Relaxed point defects in Na2CaAl2P2SiO12 (I41/acd)

Each is one defect in a periodic cell, named by the atoms that it adds and removes. Nearby atoms may have rearranged, and its site needn't be the most stable one. Unless it was free, the lattice is the bulk crystal's, which may come from another functional.

One interstitial Na atom (Al8Ca4Na9O48P8Si4, net moment 0.7 μB), relaxed in r2SCAN with the lattice free:
81
Lattice="-5.8693 -5.8729 5.9361 5.8483 -5.8483 -5.9325 5.852 -5.852 5.9397" pbc="T T T"
P 4.368 -5.831 -2.975
O 3.429 -4.712 -2.478
O 5.298 -6.34 -1.843
Ca 6.07 -8.558 -1.485
O 8.287 -9.329 -1.127
O 3.409 -8.305 -1.117
O 2.417 -2.42 -1.123
O 9.916 -11.198 -0.492
O 1.806 -6.385 -0.528
O 0.481 -9.981 -0.437
P 8.797 -10.26 0.005
P 2.918 -7.321 -0.003
Na 2.92 -4.414 0.002
Al 5.927 -11.736 0.067
Na 2.709 -10.28 0.32
O 5.384 -9.959 0.41
O 0.467 -4.128 0.419
O 7.683 -11.205 0.52
O 6.327 -7.573 0.516
O 4.035 -6.383 0.495
O 2.397 -8.249 1.14
Ca -0.023 -8.802 1.481
Si 5.836 -8.788 1.498
Si -0.008 -2.944 1.465
O 5.37 -12.211 1.845
O -0.531 -11.209 1.845
O 0.531 -6.382 1.823
O 1.207 -2.452 2.446
O 9.274 -12.797 2.45
O 3.444 -10.6 2.476
O 7.017 -9.291 2.536
O 4.651 -8.312 2.544
O 2.396 -4.744 2.468
Na -1.501 -6.071 2.643
O -1.179 -3.395 2.553
Al 8.744 -14.552 2.903
Na 1.467 -11.734 3.029
P 4.398 -11.715 2.967
Na 7.326 -11.691 2.992
Al 2.912 -8.767 3
Al 8.761 -8.791 2.965
P 1.459 -5.861 2.966
Na 4.365 -5.859 2.961
O 7.012 -14.151 3.4
O 1.164 -9.271 3.403
O -1.201 -8.298 3.4
O 3.477 -12.845 3.456
O 2.394 -6.974 3.491
O 5.345 -11.196 4.092
O 6.36 -6.362 4.086
O 0.475 -5.37 4.08
Na -1.599 -4.53 4.448
Si 5.84 -14.651 4.452
Si -0.02 -8.791 4.45
Ca 5.847 -8.785 4.451
O 3.435 -9.287 4.811
O 1.786 -11.154 5.447
O 5.36 -13.467 5.499
O -0.516 -9.97 5.49
O 0.481 -7.62 5.502
O -1.832 -6.389 5.477
Na 2.898 -13.164 5.874
Al -0.011 -11.715 5.938
Al 5.864 -11.72 5.902
P 2.916 -10.234 5.935
P -2.949 -7.351 5.946
Na 2.94 -7.306 5.91
Al 5.84 -5.871 5.938
O 4.032 -11.187 6.427
O 5.34 -7.614 6.367
O -4.083 -6.429 6.446
O 3.422 -15.162 7.057
O 2.421 -9.261 7.058
O -2.41 -8.299 7.056
Ca -0.024 -8.807 7.418
O 0.484 -11.193 7.779
O 2.354 -12.866 8.389
P 1.432 -11.732 8.889
Al -2.932 -8.794 8.897
O -1.187 -9.299 9.346
O 2.394 -10.615 9.358
